Relaxed surfaces of InCuO2 (R-3m)

Miller indices refer to the conventional cell with roughly a = 3.3 Å, c = 17.3 Å. A slab's termination, or an adsorbate's site, needn't be the most stable one. Unless it was free, the lattice is the bulk crystal's, which may come from another functional.

A (01-12) slab (3 Cu, 3 In and 6 O atoms), relaxed in r2SCAN:
12
Lattice="3.3074 0 0 0 6.0797 0 0 0 20.9275" pbc="T T F"
O 0 0.434 7.213
Cu 0 2.165 7.802
In 1.654 5.377 7.807
O 0 3.952 8.247
O 1.654 5.575 9.955
Cu 1.654 1.241 10.464
In 0 4.28 10.464
O 1.654 2.986 10.972
O 0 4.609 12.68
Cu 0 0.316 13.126
In 1.654 3.184 13.12
O 0 2.047 13.714

A (01-12) slab with CO added as an adsorbate (1 C, 6 Cu, 6 In and 13 O atoms), relaxed in r2SCAN with the first 14 atoms held:
26
Lattice="-6.6149 0 0 -3.3074 -6.0797 0 0 0 20.9275" pbc="T T F"
O -6.615 -5.646 5.963
O -3.307 -5.646 5.963
Cu -6.615 -3.915 6.552
Cu -3.307 -3.915 6.552
In -4.961 -0.703 6.557
In -1.654 -0.703 6.557
O -6.615 -2.128 6.997
O -3.307 -2.128 6.997
O -4.961 -0.505 8.705
O -1.654 -0.505 8.705
Cu -8.269 -4.839 9.214
Cu -4.961 -4.839 9.214
In -6.615 -1.799 9.214
In -3.307 -1.799 9.214
O -8.269 -3.098 9.708
O -4.961 -3.095 9.747
O -6.641 -1.453 11.409
O -3.281 -1.453 11.408
In -1.654 -2.902 11.849
Cu -6.593 -5.752 11.878
Cu -3.329 -5.752 11.879
In -4.961 -2.835 11.917
O -6.611 -4.022 12.468
O -3.311 -4.022 12.468
C -4.959 -1.247 13.999
O -4.958 -0.685 14.976

A (01-12) slab with CO added as an adsorbate (1 C, 6 Cu, 6 In and 13 O atoms), relaxed in r2SCAN with the first 14 atoms held:
26
Lattice="-6.6149 0 0 -3.3074 -6.0797 0 0 0 20.9275" pbc="T T F"
O -6.615 -5.646 5.963
O -3.307 -5.646 5.963
Cu -6.615 -3.915 6.552
Cu -3.307 -3.915 6.552
In -4.961 -0.703 6.557
In -1.654 -0.703 6.557
O -6.615 -2.128 6.997
O -3.307 -2.128 6.997
O -4.961 -0.505 8.705
O -1.654 -0.505 8.705
Cu -8.269 -4.839 9.214
Cu -4.961 -4.839 9.214
In -6.615 -1.799 9.214
In -3.307 -1.799 9.214
O -8.268 -3.096 9.704
O -4.959 -3.101 9.696
O -6.602 -1.512 11.441
O -3.327 -1.511 11.436
In -4.954 -2.995 11.845
Cu -6.676 -5.821 11.908
In -1.642 -2.911 11.852
O -3.27 -4.133 12.334
O -6.626 -4.095 12.484
Cu -9.392 -6.02 12.599
C -5.266 -0.238 14.167
O -4.743 -0.319 15.177

A (01-12) slab (6 Cu, 6 In and 12 O atoms), relaxed in HSE06+D4 with the first 14 atoms held:
24
Lattice="-6.6149 0 0 -3.3074 -6.0797 0 0 0 20.9275" pbc="T T F"
O -6.615 -5.646 5.963
O -3.307 -5.646 5.963
Cu -6.615 -3.915 6.552
Cu -3.307 -3.915 6.552
In -4.961 -0.703 6.557
In -1.654 -0.703 6.557
O -6.615 -2.128 6.997
O -3.307 -2.128 6.997
O -4.961 -0.505 8.705
O -1.654 -0.505 8.705
Cu -8.269 -4.839 9.214
Cu -4.961 -4.839 9.214
In -6.615 -1.799 9.214
In -3.307 -1.799 9.214
O -8.269 -3.087 9.702
O -4.961 -3.087 9.702
O -6.615 -1.479 11.414
O -3.307 -1.479 11.414
In -4.961 -2.894 11.834
In -1.654 -2.894 11.834
Cu -6.615 -5.769 11.87
Cu -3.307 -5.769 11.87
O -6.615 -4.018 12.415
O -3.307 -4.018 12.415

A (01-12) slab with CO added as an adsorbate (1 C, 6 Cu, 6 In and 13 O atoms), relaxed in HSE06+D4 with the first 14 atoms held:
26
Lattice="-6.6149 0 0 -3.3074 -6.0797 0 0 0 20.9275" pbc="T T F"
O -6.615 -5.646 5.963
O -3.307 -5.646 5.963
Cu -6.615 -3.915 6.552
Cu -3.307 -3.915 6.552
In -4.961 -0.703 6.557
In -1.654 -0.703 6.557
O -6.615 -2.128 6.997
O -3.307 -2.128 6.997
O -4.961 -0.505 8.705
O -1.654 -0.505 8.705
Cu -8.269 -4.839 9.214
Cu -4.961 -4.839 9.214
In -6.615 -1.799 9.214
In -3.307 -1.799 9.214
O -8.269 -3.09 9.693
O -4.961 -3.087 9.723
O -6.634 -1.468 11.4
O -3.289 -1.468 11.4
In -1.654 -2.902 11.819
Cu -6.598 -5.761 11.865
Cu -3.324 -5.761 11.865
In -4.961 -2.861 11.87
O -6.616 -4.014 12.424
O -3.307 -4.014 12.424
C -4.961 -1.448 14.141
O -4.96 -0.865 15.096
